Relaxed structures from a DFT study of these cases:
- bulk polar (Pca21) HfO2; stress-free
- bulk NiAs-type WN; stress-free
- a shorted capacitor of polar (Pca21) HfO2 (001) between W-ended WN(0001) electrodes; 8 cation planes thick, NiAs-type WN strained to fit the film, abrupt single-domain model

They can include metastable forms, forms that only their symmetry keeps from distorting, and reference structures, such as a clean host or a free molecule. Many lattices were held, and may come from another functional. Learned potentials proposed many of the starting structures, and made any amorphous part.

A periodic stack of film and electrode (48 Hf, 40 N, 96 O and 50 W atoms), relaxed in r2SCAN+rVV10 with its third lattice vector free:
234
Lattice="5.2214 0 0 0 15.0354 0 -2.3219 2.1829 33.7383" pbc="T T T"
Hf 2.384 7.544 0.037
Hf 4.962 10.083 0.046
O 3.314 1.123 0.694
O 0.727 1.754 0.679
O 3.27 11.07 0.681
O 0.701 11.699 0.716
O 0.694 6.696 0.77
O 3.379 6.067 0.875
O 3.966 3.67 1.111
O 1.367 4.135 1.149
O 1.326 9.106 1.068
O 3.922 13.675 1.109
O 1.304 14.174 1.059
O 3.933 8.669 1.192
Hf 0.131 2.723 2.437
Hf 2.708 15.088 2.436
Hf 2.718 5.027 2.519
Hf 0.074 7.676 2.491
Hf 2.68 10.04 2.461
Hf 0.083 12.731 2.452
O 4.479 0.998 3.112
O 4.442 11.037 3.137
O 1.856 1.724 3.164
O 1.85 6.733 3.198
O 1.836 11.75 3.153
O 4.462 6.024 3.256
O 3.782 3.642 3.698
O 1.157 4.069 3.715
O 3.737 8.698 3.718
O 1.13 9.087 3.675
O 3.755 13.7 3.676
O 1.153 14.103 3.658
Hf 2.374 2.698 4.99
Hf -0.233 5.027 5.019
Hf 2.368 7.71 5.001
Hf -0.251 10.049 4.98
Hf 2.368 12.728 4.969
Hf -0.239 15.06 4.962
O 3.233 0.983 5.642
O 0.614 1.725 5.647
O 0.612 11.76 5.645
O 3.221 6.003 5.677
O 0.618 6.745 5.686
O 3.224 11.026 5.657
O 3.92 3.649 6.228
O 1.318 4.067 6.232
O 3.923 8.678 6.24
O 1.309 9.103 6.228
O 3.928 13.679 6.219
O 1.313 14.101 6.211
Hf 0.103 2.69 7.497
Hf 2.71 5.036 7.507
Hf 0.11 7.73 7.513
Hf 2.72 10.048 7.51
Hf 0.109 12.724 7.499
Hf 2.724 15.036 7.494
O 1.874 1.722 8.138
O 4.483 6.004 8.15
O 4.472 0.974 8.17
O 1.864 6.757 8.18
O 4.48 11.012 8.169
O 1.867 11.763 8.167
O 3.779 3.656 8.723
O 1.165 4.067 8.725
O 3.784 8.675 8.767
O 1.173 9.104 8.768
O 3.781 13.668 8.762
O 1.175 14.098 8.755
Hf 2.387 2.68 9.985
Hf -0.226 5.045 9.988
Hf 2.368 7.737 10.031
Hf -0.246 10.048 10.042
Hf 2.364 12.722 10.039
Hf -0.242 15.025 10.026
O 0.612 1.721 10.626
O 3.218 6.002 10.626
O 3.239 0.977 10.708
O 0.62 6.755 10.698
O 3.208 10.997 10.676
O 0.6 11.773 10.681
O 3.928 3.664 11.2
O 1.318 4.058 11.203
O 3.911 8.666 11.302
O 1.303 9.105 11.303
O 3.918 13.661 11.306
O 1.303 14.103 11.303
Hf 0.081 2.684 12.456
Hf 2.69 5.042 12.457
Hf 0.124 7.746 12.562
Hf 2.725 10.053 12.573
Hf 0.119 12.712 12.579
Hf 2.742 15.012 12.569
O 1.855 1.707 13.122
O -0.749 6.007 13.108
O -0.7 10.955 13.15
O -0.733 0.985 13.238
O 1.877 6.75 13.21
O 1.914 11.812 13.156
O 3.742 3.678 13.665
O 1.132 4.039 13.673
O 3.8 8.651 13.846
O 1.193 9.117 13.846
O 3.813 13.646 13.858
O 1.197 14.116 13.857
Hf 2.379 2.65 14.928
Hf -0.246 5.064 14.925
Hf 2.352 7.728 15.085
Hf -0.288 10.032 15.092
Hf 2.33 12.729 15.1
Hf -0.243 15.037 15.102
O 0.536 11.816 15.549
O 0.577 6.808 15.621
O 3.153 10.955 15.561
O 3.202 15.943 15.641
O 3.269 6.022 15.705
O 0.696 1.678 15.784
O 3.884 3.564 16.087
O 1.276 4.14 16.091
O 1.245 9.145 16.402
O 3.865 13.633 16.424
O 3.829 8.613 16.46
O 1.234 14.132 16.494
Hf 0.153 2.863 17.418
Hf 2.724 4.909 17.393
Hf 0.217 7.82 17.622
Hf 2.686 10.065 17.594
Hf 0.068 12.65 17.578
Hf 2.834 14.957 17.638
O -0.635 10.759 17.899
O 1.957 11.95 17.911
O -1.094 1.41 18.032
O 1.592 6.432 18.001
O -0.596 4.704 18.063
O 2.062 3.116 18.191
W -0.701 4.76 20.039
W 1.748 6.342 20.042
W -0.72 10.634 19.982
W 1.831 12.053 19.981
W -0.655 16.323 19.994
W 1.504 3.261 20.105
W -0.767 13.623 20.126
W -0.769 7.717 20.247
W 1.814 9.138 20.157
W 1.56 15.091 20.26
N 3.539 3.273 21.298
N 3.509 12.065 21.31
N 3.456 6.142 21.368
N 3.598 9.296 21.421
N 0.856 1.794 21.503
N 0.884 4.816 21.487
N 0.922 10.697 21.457
N 0.991 13.452 21.517
N 3.542 15.155 21.463
N 0.982 7.642 21.628
W -1.061 1.779 22.76
W 1.98 3.282 22.81
W -0.981 4.744 22.831
W -1.001 7.586 22.84
W -0.953 10.762 22.833
W 1.958 12.034 22.843
W -0.997 13.534 22.817
W 1.935 6.099 22.89
W 1.995 9.265 22.869
W 2.024 15.197 22.885
N 0.093 3.241 24.028
N 0.073 9.205 24.049
N 0 15.183 24.015
N 0.13 12.128 24.125
N 0.042 6.162 24.161
N 2.585 1.739 24.279
N 2.625 7.683 24.349
N 2.643 13.624 24.293
N 2.722 4.649 24.376
N 2.751 10.675 24.386
W -0.635 1.75 25.464
W -0.599 13.649 25.534
W 1.528 15.145 25.545
W 1.602 3.28 25.606
W -0.646 4.603 25.586
W 1.591 6.098 25.645
W -0.623 7.773 25.57
W 1.625 9.229 25.616
W -0.613 10.618 25.583
W 1.638 12.121 25.631
N -1.716 15.2 26.666
N -1.734 3.157 26.85
N -1.652 6.205 26.825
N -1.733 9.176 26.82
N -1.655 12.152 26.887
N 0.872 16.694 26.98
N 0.924 7.701 27.061
N 0.889 10.626 27.148
N 0.964 13.67 27.055
N 0.892 4.67 27.165
W -1.011 13.789 28.237
W -1.013 16.595 28.208
W -1.092 4.7 28.306
W -0.961 7.738 28.35
W -0.994 10.577 28.348
W 1.986 15.29 28.256
W 1.947 3.046 28.351
W 2.003 6.262 28.367
W 1.985 9.172 28.418
W 1.987 12.061 28.376
N -0.069 3.102 29.48
N -0.027 12.234 29.532
N 0.185 15.232 29.458
N 0.053 6.266 29.636
N 2.523 4.672 29.738
N 0.137 9.131 29.669
N 2.621 13.755 29.674
N 2.713 16.618 29.784
N 2.72 7.659 29.899
N 2.702 10.602 29.895
W -0.661 4.695 30.872
W 1.562 12.382 30.929
W -0.663 13.868 30.907
W -0.629 16.591 30.9
W 1.454 3.261 31.001
W -0.631 10.57 31.026
W 1.623 15.062 31.045
W 1.632 6.12 31.16
W -0.589 7.721 31.159
W 1.728 9.079 31.17
O -1.805 3.059 31.914
O -1.694 12.254 31.934
O -1.605 5.988 32.23
O -1.662 15.342 32.238
O 1.087 10.923 32.342
O 0.997 16.606 32.385
Hf 2.639 7.29 33.645
Hf 2.656 2.342 33.734
Hf 0.136 4.994 33.663
Hf 0.045 14.89 33.673
